Relaxed point defects in Pd5B (P21/c)

Each is one defect in a periodic cell, named by the atoms that it adds and removes. Nearby atoms may have rearranged, and its site needn't be the most stable one. Unless it was free, the lattice is the bulk crystal's, which may come from another functional.

One interstitial Br atom (B12BrPd60), relaxed in r2SCAN with the lattice free:
73
Lattice="-6.6567 0.3038 -6.0599 -6.2825 -8.0672 0.0488 -13.3728 0.6219 6.2291" pbc="T T T"
Pd -6.766 -0.465 -5.518
Pd -8.561 -2.497 -4.765
Pd -14.832 -6.521 -4.635
Pd -10.426 -4.512 -4.142
Pd -10.451 -0.517 -3.975
Pd -12.297 -6.564 -3.527
Pd -12.273 -2.545 -3.254
Pd -7.849 -4.624 -3.102
Pd -7.765 -0.584 -2.891
Pd -14.157 -4.585 -2.727
Pd -14.094 -0.532 -2.517
Pd -9.737 -6.653 -2.381
Pd -9.689 -2.68 -2.182
Pd -15.987 -6.607 -1.977
B -9.641 -0.651 -2.043
Pd -16.008 -2.638 -1.817
B -15.952 -0.611 -1.684
Pd -5.243 -0.629 -1.74
Pd -11.525 -4.658 -1.553
Pd -11.592 -0.597 -1.312
Pd -7.108 -6.836 -1.233
B -7.195 -4.75 -1.186
Pd -17.838 -4.601 -1.169
Pd -7.105 -2.638 -1.053
Pd -17.974 -0.463 -1.023
Pd -13.379 -6.779 -0.895
B -13.443 -4.744 -0.833
Pd -13.429 -2.617 -0.701
Pd -19.757 -6.731 -0.464
Pd -2.67 -0.687 -0.505
B -19.722 -4.685 -0.412
Pd -19.913 -2.543 -0.354
Pd -9.035 -4.726 -0.348
Pd -8.949 -0.665 -0.147
Pd -15.322 -4.701 -0.029
Pd -24.461 -5.794 0.071
Pd -4.463 -2.696 0.113
Pd -10.833 -6.772 0.221
Pd -15.324 -0.662 0.233
Pd -21.743 -4.735 0.398
Pd -10.771 -2.698 0.436
Pd -17.176 -6.703 0.578
Pd -6.353 -4.805 0.759
Pd -17.159 -2.657 0.794
B -18.672 -1.292 0.767
B -6.347 -2.684 0.92
Pd -6.373 -0.65 0.921
Pd -12.666 -4.774 1.128
B -12.631 -2.645 1.262
Pd -12.73 -0.61 1.305
Pd -19.067 -4.674 1.499
Pd -8.267 -2.774 1.631
B -23.096 -5.789 1.694
Pd -17.509 0.295 1.739
Pd -14.504 -6.785 1.752
Pd -14.56 -2.772 1.952
Pd -21.069 -6.764 2.123
B -10.115 -6.78 2.121
Pd -10.099 -4.747 2.271
Pd -10.117 -0.797 2.411
B -16.445 -6.767 2.463
Pd -16.452 -4.717 2.521
Pd -19.282 -1.962 2.576
Pd -11.99 -6.841 2.963
Pd -11.956 -2.808 3.173
Pd -18.343 -6.744 3.272
Pd -16.504 -1.437 3.329
Pd -13.811 -4.878 3.738
B -15.529 0.376 3.802
Pd -13.834 -0.763 3.869
Pd -18.658 -4.117 4.285
Pd -15.692 -6.89 4.423
Br -16.193 -3.425 4.796
